Computed properties of Mn2CSb (P63/mmc)

Mn2CSb was modelled from Ti2CSb (P63/mmc; itself a constructed crystal) by replacing Ti by Mn.

Method
Structure relaxed by r2SCAN in our DFT code. Relaxed separately: the hybrid HSE06 (our DFT code) and PBEsol (our DFT code).

Computing times, on virtual CPUs of a shared AMD EPYC server
Method | k-points | One run
r2SCAN (our DFT code) | 12×12×3 | 82 s on 1 CPU
PBEsol (our DFT code) | 12×12×3 | 55 s on 1 CPU
r2SCAN+SOC (VASP) | 12×12×3 | not given
SCAN (VASP) | 12×12×3 | not given
OFR2 (VASP) | 12×12×3 | not given
HSE06 (our DFT code) | 10×10×3 | 2.2 min on 12 CPUs
HISS (our DFT code) | 10×10×3 | 45 s on 12 CPUs
PBEsol+DMFT (w2dynamics) | 14×14×4 | not given
One run is the wall time to compute the 8-atom cell from scratch, at fixed geometry with those k-points, plus any analysis of its bands, orbitals and charges, which differs between methods. DMFT's k-points and times are for primitive cells, which can have fewer atoms, and one run covers its bands and all the iterations of its loop.

r2SCAN tends to overstate a metal's moments. The formation energy's elemental references include diamond-cubic C and antiferromagnetic fcc Mn. HSE06 tends to make a metal's bands too wide and its moments too large, so a GGA is often nearer to measurement. Bulk Mn2CSb was computed with parallel spins. At its relaxed geometry under PBEsol, the lower of two antiparallel starts ends within 15 meV per magnetic atom, so the true order is left open. That test may not hold for r2SCAN, which finds much larger moments.

Structure
The crystal is hexagonal (P63/mmc). Its primitive cell in POSCAR format:
Mn2CSb
1.0
3.1451 0 0
-1.5725 2.7237 0
0 0 12.7983
C Mn Sb
2 4 2
Direct
0 0 0
0 0 0.5
0.3333 0.6667 0.5716
0.6667 0.3333 0.4284
0.6667 0.3333 0.0716
0.3333 0.6667 0.9284
0.3333 0.6667 0.25
0.6667 0.3333 0.75

Properties
Property | r2SCAN | HSE06 | PBEsol
Formation energy (eV/atom) | 0.077 | n/a | 0.068
Spin moment per atom (μB) | 1.30 | 2.02 | 0.98
Volume per atom (Å³) | 13.70 | n/a | 12.63
Bulk modulus (GPa) | 107 | n/a | n/a

It has no band gap in r2SCAN, and the states at the Fermi level are mainly Mn d and Sb p. It has none in HSE06 or HISS either. Dynamical mean-field theory (PBEsol+DMFT in w2dynamics; U = 6 eV and J = 0.76 eV on Mn d; a static U of 2 eV on Sb p) describes the paramagnet at 600 K. Such results depend on U and J, and some true Mott insulators stay metals. The paramagnet is a metal whose quasiparticles are damped, so its mass enhancement is rough. It has a mass enhancement of 3.6 and unscreened d moments of up to 1.8 μB.

Stability
At 0 K, PBEsol finds almost no stiffness against one strain. In r2SCAN it is unstable against its elements.